Relaxed point defects in Cd2Sb2O7 (Fd-3m)

Each is one defect in a periodic cell, named by the atoms that it adds and removes. Nearby atoms may have rearranged, and its site needn't be the most stable one. Unless it was free, the lattice is the bulk crystal's, which may come from another functional.

Sb in place of one O atom (Cd16O55Sb17, charge +3), loosely relaxed in r2SCAN:
88
Lattice="0 10.2986 0 -10.2986 0 0 0 0 10.2986" pbc="T T T"
Sb -0.104 5.188 0.048
Sb -7.758 7.687 0.017
Sb -5.156 10.192 0.051
Sb -8.86 2.319 0.256
O -1.391 3.884 0.804
O -6.445 8.925 0.836
O -4.012 3.283 1.243
O -1.862 1.28 1.276
O -9.114 4.298 1.32
O -7.028 6.328 1.251
O -3.83 6.47 1.333
O -0.783 6.489 1.295
O -9.013 8.532 1.308
O -3.829 9.496 1.292
O -5.911 1.145 1.432
O -1.252 9.042 1.828
O -6.489 3.766 1.934
Sb -7.744 5.1 2.609
Cd -2.63 5.174 2.626
Sb -10.296 7.731 2.6
Cd -5.123 7.671 2.632
Sb -2.583 10.279 2.588
Sb -5.151 2.527 2.679
Cd -0.246 2.601 2.759
Cd -7.566 10.122 2.752
O -9.043 6.39 3.288
O -3.817 1.289 3.37
O -1.242 0.739 3.815
O -8.549 3.816 3.881
O -4.395 3.861 3.876
O -6.46 5.887 3.857
O -1.284 6.989 3.868
O -9.478 8.993 3.871
O -3.317 9.009 3.87
O -6.434 1.739 3.951
O -1.389 3.943 3.958
O -6.345 8.884 3.987
O -8.999 1.254 4.334
O -3.87 6.442 4.391
Sb -5.159 5.165 5.137
Sb -10.292 10.268 5.133
Sb -7.754 2.555 5.183
Cd -2.607 2.579 5.16
Cd -0.035 5.186 5.169
Cd -7.714 7.674 5.195
Sb -2.578 7.72 5.151
Cd -5.12 10.237 5.198
O -6.454 3.861 5.845
O -1.283 9.006 5.88
O -3.828 1.239 6.398
O -0.778 1.283 6.367
O -3.839 4.412 6.393
O -9.035 6.435 6.43
O -5.905 6.449 6.424
O -1.825 6.438 6.434
O -3.866 8.479 6.434
O -7.027 1.325 6.55
O -9.014 3.293 6.529
O -9.04 9.579 6.473
O -1.274 3.891 6.985
O -6.456 9.017 6.984
Cd -5.044 2.642 7.463
Cd -7.698 5.228 7.641
Sb -0.105 2.522 7.68
Sb -2.591 5.161 7.71
Sb -5.159 7.734 7.708
Cd -0.033 7.698 7.68
Cd -2.628 10.241 7.687
Sb -7.747 10.26 7.769
O -3.842 6.475 8.46
O -9.124 1.242 8.573
O -6.053 4.237 8.634
O -1.393 8.906 8.921
O -1.399 1.762 8.975
O -3.307 3.869 8.998
O -1.279 5.887 8.985
O -6.454 7.027 9.013
O -8.553 8.978 9.043
O -4.397 8.997 9.014
O -6.504 0.629 9.116
O -9.7 3.653 9.214
O -4.031 1.34 9.593
O -9.014 6.337 9.574
Cd -6.338 2.786 10.078
Cd -5.049 5.405 10.233
Sb -2.651 2.57 10.297
Cd -2.61 7.706 10.291
Cd -0.247 10.105 10.261

Sb in place of one O atom (Cd16O55Sb17, charge +5), loosely relaxed in r2SCAN:
88
Lattice="0 10.2986 0 -10.2986 0 0 0 0 10.2986" pbc="T T T"
Sb -2.687 2.543 0.011
Sb -10.278 5.284 0.004
Sb -7.695 7.741 0.027
Sb -5.152 10.262 0.025
Sb -9.914 2.241 0.171
O -1.061 3.644 0.708
O -6.463 9.041 0.849
O -1.728 1.23 1.189
O -8.951 4.313 1.159
O -5.898 1.288 1.321
O -3.806 3.344 1.349
O -6.998 6.408 1.275
O -3.871 6.442 1.326
O -0.778 6.391 1.349
O -9.011 8.487 1.336
O -3.829 9.562 1.279
O -6.374 3.845 1.822
O -1.268 8.953 1.836
Sb -5.097 2.561 2.636
Sb -7.702 5.11 2.558
Sb -10.287 7.671 2.643
Cd -5.109 7.679 2.634
Sb -2.541 10.272 2.569
Cd -2.657 5.226 2.663
Cd -7.543 10.105 2.789
Cd -0.116 2.668 3.182
O -3.753 1.317 3.31
O -9.051 6.314 3.304
O -8.449 3.717 3.734
O -1.164 0.716 3.765
O -6.38 1.729 3.88
O -4.404 3.856 3.903
O -6.461 5.862 3.863
O -1.288 6.973 3.905
O -9.459 8.941 3.901
O -3.297 9.027 3.867
O -1.453 4.022 4.027
O -6.309 8.877 4.006
O -8.946 1.211 4.34
O -3.876 6.444 4.41
Sb -7.668 2.543 5.125
Sb -10.274 10.234 5.141
Cd -2.701 2.622 5.194
Sb -5.162 5.165 5.158
Cd -0.055 5.271 5.194
Cd -7.68 7.667 5.202
Sb -2.598 7.729 5.161
Cd -5.099 10.249 5.2
O -6.448 3.862 5.871
O -1.294 9.011 5.881
O -0.796 1.288 6.339
O -9.026 3.366 6.316
O -3.867 1.271 6.438
O -9.004 6.439 6.44
O -5.916 6.449 6.44
O -3.882 8.483 6.443
O -7.009 1.324 6.502
O -3.886 4.407 6.461
O -1.841 6.452 6.463
O -9.059 9.585 6.525
O -1.313 3.88 6.98
O -6.466 9.031 7.019
Sb -0.011 2.587 7.505
Cd -5.113 2.614 7.601
Cd -7.655 5.24 7.64
Cd -0.046 7.69 7.607
Cd -2.667 10.223 7.644
Sb -2.605 5.169 7.73
Sb -5.17 7.736 7.721
Sb -7.73 0.013 7.762
O -9.056 1.375 8.502
O -3.884 6.444 8.487
O -6.254 4.066 8.82
O -1.486 8.835 8.834
O -3.283 3.862 9.043
O -1.306 5.865 9.042
O -6.449 7.015 9.025
O -4.439 9.005 9.029
O -6.484 0.779 9.092
O -1.131 1.869 9.109
O -9.6 3.739 9.089
O -8.503 9.098 9.117
O -3.898 1.276 9.519
O -9.022 6.507 9.516
Cd -7.003 2.732 10.224
Cd -0.169 9.614 10.242
Cd -5.103 5.289 10.267
Cd -2.714 7.673 10.266

Sb in place of one O atom (Cd16O55Sb17, charge -1), loosely relaxed in r2SCAN:
88
Lattice="0 10.2986 0 -10.2986 0 0 0 0 10.2986" pbc="T T T"
Cd -2.607 7.692 -0.001
O -1.333 3.903 0.723
O -6.398 8.968 0.724
Sb -9.047 1.253 1.312
O -5.758 1.3 1.272
O -1.984 1.294 1.289
O -3.867 3.376 1.281
O -9.002 4.541 1.276
O -6.925 6.435 1.284
O -3.864 6.437 1.28
O -0.796 6.431 1.285
O -9.018 8.316 1.275
O -3.868 9.505 1.286
O -6.412 3.888 1.842
O -1.33 8.97 1.841
Sb -5.132 2.584 2.58
Sb -7.717 5.167 2.58
Cd -2.611 5.185 2.567
Cd -5.116 7.688 2.568
Sb -0.01 7.706 2.578
Sb -2.594 10.29 2.579
Cd -0.208 2.788 2.77
Cd -7.509 10.099 2.777
O -3.868 1.284 3.366
O -9.012 6.436 3.364
O -1.327 0.729 3.896
O -6.396 1.848 3.903
O -8.453 3.906 3.905
O -4.389 3.875 3.865
O -6.424 5.91 3.865
O -1.297 6.962 3.868
O -9.57 8.974 3.893
O -3.336 9.002 3.869
O -1.425 3.999 3.994
O -6.299 8.876 3.995
O -3.862 6.437 4.399
O -9.01 1.288 4.548
Sb -5.147 5.152 5.148
Sb -2.575 7.723 5.147
Cd -5.114 0.002 5.182
Sb -7.716 2.585 5.168
Cd -2.608 2.572 5.179
Cd -10.296 5.183 5.18
Cd -7.727 7.69 5.178
Sb -0.008 10.29 5.161
O -6.425 3.874 5.91
O -1.295 9.001 5.906
O -6.926 1.29 6.438
O -3.864 1.291 6.433
O -0.796 1.286 6.433
O -9.009 3.372 6.439
O -3.86 4.405 6.431
O -9.008 6.434 6.432
O -5.893 6.44 6.431
O -1.828 6.436 6.431
O -3.86 8.47 6.434
O -9.01 9.501 6.431
O -1.293 3.874 6.961
O -6.421 9.007 6.961
Cd -2.611 0.004 7.686
Cd -5.119 2.575 7.689
Sb -0.009 2.581 7.704
Cd -7.726 5.178 7.691
Sb -2.575 5.151 7.719
Cd -10.296 7.686 7.683
Sb -5.146 7.723 7.719
Sb -7.717 10.289 7.702
O -9.012 1.285 8.328
O -3.858 6.44 8.464
O -6.309 3.989 8.881
O -1.423 8.875 8.869
O -6.415 0.731 8.983
O -1.335 1.846 8.965
O -9.568 3.883 8.984
O -3.339 3.873 8.997
O -1.291 5.909 8.994
O -6.423 6.959 8.999
O -8.452 8.962 8.961
O -4.389 9.006 8.997
O -3.867 1.288 9.495
O -9.007 6.428 9.494
Cd -7.523 2.77 10.11
Cd -0.195 10.092 10.076
Sb -2.598 2.583 10.286
Cd -5.117 5.181 10.294
Sb -0.008 5.164 10.287
Sb -7.715 7.7 10.285
Sb -5.135 10.291 10.287

Sb in place of one O atom (Cd16O55Sb17, charge +2, atomic moments summing to 0.6 μB), loosely relaxed in r2SCAN:
88
Lattice="0 10.2986 0 -10.2986 0 0 0 0 10.2986" pbc="T T T"
Sb -5.186 0.002 0.017
Sb -10.291 5.136 0.015
Sb -7.691 7.682 0.003
O -1.285 3.837 0.768
O -6.484 9.033 0.793
Sb -9.952 1.319 1.267
O -6.033 1.29 1.288
O -1.784 1.276 1.287
O -3.868 3.289 1.295
O -8.983 4.422 1.308
O -6.922 6.438 1.302
O -3.884 6.425 1.299
O -0.76 6.416 1.303
O -9.004 8.434 1.269
O -3.885 9.573 1.304
O -6.461 3.845 1.803
O -1.313 8.988 1.815
Sb -5.179 2.561 2.573
Sb -7.692 5.176 2.589
Cd -2.642 5.194 2.597
Cd -5.119 7.687 2.603
Sb 0 7.714 2.576
Sb -2.594 10.261 2.609
Cd -7.612 10.134 2.745
Cd -0.035 3.047 3.128
O -3.872 1.279 3.299
O -9.001 6.443 3.338
O -6.47 1.785 3.846
O -9.52 9.057 3.811
O -1.301 0.756 3.869
O -4.435 3.841 3.861
O -8.41 3.921 3.937
O -6.408 5.904 3.871
O -1.269 6.998 3.881
O -3.342 8.996 3.884
O -6.339 8.92 3.954
O -1.502 4.1 4.122
O -8.991 1.297 4.432
O -3.847 6.426 4.406
Sb -7.688 2.571 5.19
Cd -2.65 2.579 5.216
Sb -5.132 5.142 5.16
Cd -7.668 7.686 5.186
Sb -2.573 7.716 5.161
Sb -10.296 10.296 5.153
Cd -5.119 10.271 5.186
Cd -0.023 5.259 5.274
O -6.404 3.848 5.922
O -1.269 8.998 5.876
O -6.923 1.274 6.44
O -3.882 1.276 6.447
O -0.758 1.282 6.439
O -3.846 4.39 6.441
O -8.939 6.429 6.445
O -5.879 6.427 6.447
O -1.818 6.43 6.448
O -9 9.533 6.425
O -9.003 3.319 6.45
O -3.846 8.47 6.452
O -1.27 3.859 7.016
O -6.407 9.004 6.971
Cd -0.022 7.602 7.616
Sb -10.293 2.559 7.731
Cd -5.121 2.582 7.703
Sb -2.571 5.142 7.732
Cd -7.671 5.169 7.703
Sb -5.133 7.715 7.733
Sb -7.694 10.283 7.697
Cd -2.641 10.279 7.68
O -8.993 1.259 8.446
O -3.848 6.431 8.485
O -1.504 8.752 8.773
O -6.336 3.939 8.933
O -8.413 8.931 8.948
O -6.469 0.773 9.033
O -1.295 1.801 9.021
O -3.345 3.863 9.009
O -1.274 5.856 9.021
O -6.404 6.952 9.027
O -4.439 9.011 9.039
O -9.513 3.811 9.058
O -3.875 1.279 9.585
O -9.004 6.418 9.552
Cd -0.036 9.741 9.83
Cd -7.604 2.728 10.146
Sb -2.597 2.594 10.275
Cd -5.121 5.169 10.291
Cd -2.651 7.655 10.294

Sb in place of one O atom (Cd16O55Sb17, charge +4, atomic moments summing to 0.7 μB), loosely relaxed in r2SCAN:
88
Lattice="0 10.2986 0 -10.2986 0 0 0 0 10.2986" pbc="T T T"
Sb -2.625 2.563 0.009
Sb -0.111 5.204 0.043
Sb -7.765 7.686 0.016
Sb -5.156 10.158 0.065
Sb -8.752 2.414 0.152
O -1.35 3.859 0.81
O -6.423 8.883 0.851
O -4.027 3.251 1.243
O -7.035 6.29 1.215
O -1.789 1.284 1.279
O -9.088 4.275 1.276
O -3.837 6.465 1.325
O -0.788 6.485 1.302
O -9.002 8.538 1.317
O -3.799 9.503 1.286
O -5.931 1.127 1.447
O -1.225 9.048 1.819
O -6.543 3.685 1.925
Sb -7.741 5.09 2.597
Cd -2.637 5.192 2.629
Sb -10.291 7.727 2.605
Cd -5.106 7.673 2.641
Sb -2.553 10.281 2.587
Sb -5.153 2.507 2.713
Cd -0.225 2.649 2.82
Cd -7.568 10.102 2.769
O -9.044 6.373 3.27
O -3.795 1.286 3.366
O -1.22 0.752 3.814
O -6.452 5.879 3.827
O -8.561 3.801 3.858
O -4.407 3.866 3.875
O -1.281 6.987 3.87
O -9.471 8.982 3.885
O -3.297 9.009 3.862
O -6.419 1.721 3.989
O -1.419 3.967 3.975
O -6.334 8.874 3.995
O -8.996 1.25 4.329
O -3.872 6.443 4.39
Sb -5.169 5.176 5.133
Sb -10.289 10.263 5.139
Sb -7.764 2.555 5.184
Cd -2.615 2.582 5.17
Cd -0.053 5.203 5.17
Cd -7.719 7.679 5.189
Sb -2.578 7.718 5.152
Cd -5.105 10.227 5.195
O -6.482 3.883 5.836
O -1.28 9 5.88
O -3.837 1.246 6.404
O -0.786 1.27 6.379
O -3.875 4.41 6.408
O -1.844 6.43 6.44
O -9.054 6.455 6.413
O -5.928 6.456 6.414
O -3.871 8.479 6.427
O -9.043 3.305 6.5
O -9.043 9.598 6.494
O -7.035 1.357 6.581
O -1.308 3.877 6.992
O -6.45 9.043 6.99
Cd -5.095 2.655 7.408
Cd -7.742 5.246 7.623
Sb -0.112 2.527 7.663
Sb -2.616 5.154 7.716
Sb -5.168 7.737 7.694
Cd -0.053 7.698 7.664
Cd -2.635 10.241 7.675
Sb -7.741 10.271 7.778
O -3.874 6.464 8.46
O -9.09 1.294 8.591
O -6.173 4.197 8.673
O -1.419 8.892 8.901
O -1.355 1.761 9.004
O -3.332 3.857 9.017
O -1.306 5.876 8.992
O -6.481 7.035 8.988
O -4.408 8.997 9.004
O -8.563 9.009 9.066
O -6.548 0.646 9.188
O -9.661 3.696 9.172
O -4.033 1.333 9.621
O -9.041 6.366 9.564
Cd -6.03 2.751 10.121
Cd -5.094 5.462 10.213
Cd -0.228 10.046 10.223
Cd -2.615 7.699 10.287

Sb in place of one Cd atom (Cd15O56Sb17, charge +3), loosely relaxed in r2SCAN:
88
Lattice="0 10.2986 0 -10.2986 0 0 0 0 10.2986" pbc="T T T"
Sb -5.151 0 -0.001
Sb -2.572 2.568 0.004
Cd -5.145 5.15 0
Sb -7.727 7.723 0.002
Cd -2.633 7.662 0.05
O -1.272 3.838 0.759
O -6.465 9.028 0.759
O -9.185 1.106 1.092
O -1.719 1.192 1.193
O -9.119 8.584 1.176
O -5.952 1.284 1.281
O -3.847 3.286 1.292
O -9.015 4.348 1.282
O -3.899 6.4 1.319
O -7.013 6.454 1.294
O -0.761 6.458 1.27
O -3.844 9.538 1.273
O -1.199 9.102 1.715
O -6.455 3.845 1.8
Sb -2.57 -0.001 2.567
Sb -5.159 2.571 2.571
Cd -0.051 2.635 2.633
Sb -7.729 5.141 2.572
Cd -2.608 5.149 2.607
Cd -5.148 7.693 2.607
Sb -0.006 7.731 2.567
Cd -7.659 10.257 2.639
O -3.843 1.294 3.282
O -9.003 6.463 3.277
O -1.274 0.759 3.839
O -6.455 1.795 3.844
O -8.507 3.848 3.847
O -1.293 7.012 3.844
O -9.539 9.028 3.834
O -3.284 9.005 3.843
O -4.413 3.855 3.857
O -1.32 3.898 3.897
O -6.444 5.886 3.857
O -6.4 8.98 3.897
O -9.017 1.284 4.346
O -3.857 6.442 4.411
Cd -5.145 -0.001 5.142
Sb 0 0 5.148
Sb -7.729 2.572 5.136
Cd -2.608 2.605 5.146
Sb -5.149 5.149 5.149
Cd -0.002 5.15 5.143
Cd -7.693 7.69 5.144
Sb -2.572 7.727 5.157
O -6.444 3.856 5.884
O -1.281 9.014 5.949
O -3.9 1.318 6.398
O -3.858 4.412 6.443
O -8.98 6.396 6.395
O -5.886 6.442 6.442
O -7.015 1.298 6.455
O -0.761 1.272 6.46
O -9.001 3.28 6.46
O -1.798 6.452 6.452
O -3.844 8.503 6.453
O -9.024 9.536 6.457
O -1.296 3.844 7.012
O -6.455 9.001 7.013
Cd -10.263 7.65 7.65
Cd -2.644 0.039 7.656
Cd -5.147 2.609 7.69
Sb -0.004 2.574 7.724
Cd -7.691 5.148 7.689
Sb -2.573 5.159 7.727
Sb -5.137 7.726 7.726
Sb -7.722 10.297 7.719
O -3.845 6.453 8.505
O -9.124 1.171 8.579
O -6.465 0.761 9.025
O -9.536 3.833 9.027
O -3.279 3.839 9.003
O -6.396 3.903 8.978
O -1.28 5.949 9.013
O -6.458 7.019 9.001
O -4.35 9.018 9.013
O -1.182 1.714 9.115
O -8.582 9.119 9.116
O -1.094 9.194 9.18
O -3.839 1.272 9.536
O -9.025 6.459 9.534
Sb -10.254 0.006 10.246
Cd -7.65 2.648 10.262
Sb 0 5.148 10.297

Sb in place of one Cd atom (Cd15O56Sb17, charge +1), loosely relaxed in r2SCAN:
88
Lattice="0 10.2986 0 -10.2986 0 0 0 0 10.2986" pbc="T T T"
Cd -7.68 2.614 0.012
Sb -2.58 2.578 0.001
Sb -7.719 7.719 -0.001
O -1.28 3.851 0.755
O -6.45 9.02 0.755
O -1.796 1.247 1.248
O -9.062 8.504 1.237
O -9.022 1.27 1.258
O -5.907 1.291 1.285
O -3.855 3.318 1.292
O -9.008 4.391 1.286
O -6.983 6.446 1.294
O -3.872 6.426 1.293
O -0.756 6.444 1.28
O -3.857 9.543 1.281
O -6.439 3.86 1.817
O -1.257 9.043 1.798
Cd -7.688 0.01 2.606
Cd -10.294 2.604 2.601
Sb -5.15 2.577 2.576
Sb -7.722 5.147 2.577
Cd -2.585 5.149 2.583
Cd -5.147 7.716 2.582
Sb -0.003 7.719 2.579
Sb -2.581 10.297 2.578
O -3.856 1.293 3.315
O -9.004 6.447 3.311
O -9.543 9.019 3.848
O -1.281 0.755 3.85
O -6.441 1.817 3.856
O -8.484 3.86 3.859
O -4.401 3.861 3.861
O -1.295 3.873 3.872
O -6.438 5.898 3.861
O -1.292 6.978 3.855
O -6.424 9.004 3.873
O -3.319 9.006 3.856
O -9.01 1.289 4.387
O -3.862 6.437 4.4
Cd -5.147 0 5.145
Sb 0 0 5.147
Sb -7.723 2.577 5.145
Cd -2.585 2.582 5.147
Sb -5.151 5.148 5.147
Cd -0.001 5.149 5.144
Cd -7.715 7.714 5.145
Sb -2.576 7.722 5.148
O -6.438 3.861 5.896
O -1.287 9.01 5.904
O -6.984 1.295 6.443
O -3.875 1.293 6.422
O -0.757 1.283 6.441
O -9.003 3.314 6.445
O -3.862 4.402 6.436
O -9.004 6.422 6.42
O -5.896 6.437 6.436
O -1.819 6.439 6.438
O -3.858 8.48 6.44
O -9.014 9.541 6.441
O -1.294 3.855 6.982
O -6.444 9.004 6.982
Sb -7.717 0 7.714
Cd -5.148 2.585 7.712
Sb -0.002 2.579 7.716
Cd -7.714 5.148 7.712
Sb -2.577 5.15 7.721
Sb -5.148 7.722 7.723
Cd -0.01 7.687 7.682
Cd -2.61 10.285 7.687
O -9.064 1.234 8.5
O -3.861 6.438 8.481
O -6.448 0.758 9.016
O -9.541 3.85 9.016
O -6.421 3.877 9.001
O -3.314 3.852 9.002
O -1.289 5.905 9.01
O -6.447 6.985 9.003
O -4.393 9.012 9.008
O -1.266 9.025 9.015
O -1.241 1.794 9.057
O -8.507 9.061 9.058
O -3.854 1.281 9.54
O -9.015 6.443 9.539
Sb -10.277 0.004 10.275
Sb -5.151 0 10.297
Sb 0.001 5.148 10.297
Cd -5.146 5.151 10.296
Cd -2.6 7.69 10.289

One Cd vacancy (Cd31O112Sb32, charge -2), loosely relaxed in r2SCAN:
175
Lattice="-10.2986 0 10.2986 0 10.2986 10.2986 -10.2986 10.2986 0" pbc="T T T"
Sb -2.559 2.559 0
Cd -5.149 5.149 0
Sb -7.74 7.739 0
O -3.874 3.334 1.275
O -6.964 6.425 1.274
O -1.855 1.352 1.352
O -8.947 8.443 1.352
Sb -2.559 0 2.559
Cd -0.005 2.557 2.557
Cd -2.574 5.139 2.566
Sb -10.299 7.739 2.559
Cd -5.16 7.725 2.566
Cd -7.743 10.293 2.557
O -3.874 1.274 3.334
O -9.024 6.425 3.335
O -4.4 3.861 3.861
O -1.285 3.858 3.858
O -6.438 5.899 3.861
O -9.557 9.002 3.885
O -6.441 9.014 3.858
O -11.596 11.041 3.885
O -3.867 6.431 4.385
O -9.01 11.587 4.459
Cd -5.149 0 5.15
Cd -2.574 2.566 5.139
Cd -10.299 5.149 5.15
Sb -5.149 5.149 5.15
Cd 0 5.149 5.15
Sb -12.869 7.728 5.144
Cd -7.733 7.725 5.139
Sb -2.581 7.718 5.144
Cd -5.149 10.299 5.15
Sb -10.302 10.295 5.161
O -6.438 3.861 5.899
O -11.589 9.009 5.917
O -6.964 1.274 6.425
O -9.024 3.334 6.425
O -3.867 4.385 6.432
O -12.129 6.438 6.439
O -9.01 6.439 6.439
O -5.914 6.431 6.432
O -1.84 6.402 6.402
O -14.159 8.468 6.439
O -3.897 8.459 6.402
O -14.159 11.587 6.439
O -9.02 9.54 6.453
O -11.057 11.577 6.453
O -6.967 11.593 6.451
O -9.005 13.63 6.451
O -6.45 9.005 6.968
O -11.592 14.148 6.968
Sb -7.74 0 7.74
Sb -10.299 2.559 7.74
Cd -5.16 2.566 7.725
Sb -12.869 5.144 7.728
Cd -7.733 5.139 7.725
Sb -2.581 5.143 7.718
Sb -15.454 7.728 7.728
Cd -10.302 7.723 7.723
Sb -5.155 7.718 7.718
Cd -12.875 10.296 7.723
Sb -7.725 10.299 7.725
Sb -10.299 12.872 7.725
Cd -5.139 12.872 7.733
Cd -7.725 15.458 7.733
O -8.947 1.352 8.444
O -14.159 6.438 8.468
O -3.897 6.402 8.459
O -9.017 11.58 8.474
O -1.504 8.795 8.795
O -9.556 3.885 9.001
O -6.441 3.857 9.015
O -11.589 5.917 9.009
O -6.45 6.968 9.005
O -14.68 9.009 9.009
O -11.584 9.014 9.014
O -8.474 9.017 9.017
O -4.458 9.01 9.011
O -16.713 11.041 9.002
O -6.453 11.057 9.02
O -11.581 12.124 9.017
O -13.63 14.147 9.005
O -9.541 14.144 9.02
O -6.439 14.158 9.01
O -11.588 16.139 9.011
O -9.02 6.453 9.541
O -14.144 11.577 9.54
O -3.885 11.596 9.557
O -9.002 16.712 9.557
Cd -7.74 2.556 10.295
Cd -5.149 5.15 10.299
Sb -10.302 5.161 10.295
Cd -12.875 7.723 10.296
Sb -7.725 7.725 10.299
Sb -15.437 10.295 10.295
Cd -10.299 10.299 10.299
Sb -5.161 10.302 10.302
Sb -12.873 12.872 10.299
Cd -7.723 12.875 10.301
Sb -10.295 15.436 10.303
Cd -12.856 18.041 10.304
O -11.596 3.885 11.041
O -16.713 9.002 11.041
O -6.453 9.02 11.057
O -11.577 14.144 11.057
O -9.01 4.459 11.588
O -14.159 6.439 11.588
O -11.057 6.453 11.578
O -6.967 6.451 11.593
O -9.017 8.474 11.581
O -14.145 9.54 11.578
O -3.886 9.556 11.596
O -16.139 11.588 11.587
O -12.123 11.58 11.581
O -9.014 11.583 11.583
O -5.918 11.589 11.589
O -14.147 13.63 11.593
O -9.009 14.68 11.589
O -14.156 16.74 11.583
O -11.041 16.712 11.596
O -19.092 11.804 11.805
O -11.581 9.016 12.124
O -16.7 14.196 12.139
O -6.438 14.159 12.13
O -11.652 19.244 12.153
Sb -10.299 7.725 12.872
Cd -5.139 7.733 12.873
Sb -12.873 10.299 12.872
Cd -7.723 10.301 12.875
Sb -15.442 12.88 12.88
Cd -10.296 12.875 12.875
Sb -5.144 12.869 12.869
Sb -18.016 15.454 12.88
Cd -12.865 15.458 12.873
Sb -7.728 15.454 12.869
O -9.005 6.45 13.63
O -14.147 11.592 13.63
O -11.593 6.968 14.148
O -13.63 9.005 14.148
O -9.541 9.02 14.144
O -11.578 11.057 14.145
O -6.439 9.01 14.159
O -16.7 12.139 14.196
O -6.438 12.13 14.159
O -18.757 14.196 14.196
O -14.683 14.166 14.166
O -11.587 14.158 14.158
O -8.468 14.159 14.159
O -16.73 16.213 14.166
O -11.573 17.263 14.173
O -13.633 19.323 14.173
O -9.009 11.589 14.68
O -14.16 16.737 14.699
Sb -10.295 10.302 15.437
Sb -15.448 15.448 15.448
Cd -7.725 7.733 15.459
Sb -18.016 12.88 15.454
Cd -12.864 12.873 15.459
Sb -7.728 12.869 15.454
O -11.588 9.011 16.139
O -16.73 14.166 16.213
O -9.002 9.556 16.712
O -14.156 11.583 16.74
O -11.041 11.596 16.713
O -14.16 14.698 16.737
O -19.313 16.74 16.74
O -16.197 16.736 16.737
O -11.573 14.173 17.263
O -16.724 19.323 17.263
Cd -12.854 10.305 18.041
Cd -20.592 18.04 18.041
O -11.652 12.154 19.244
O -18.743 19.244 19.245
O -13.633 14.173 19.323
O -16.724 17.263 19.323
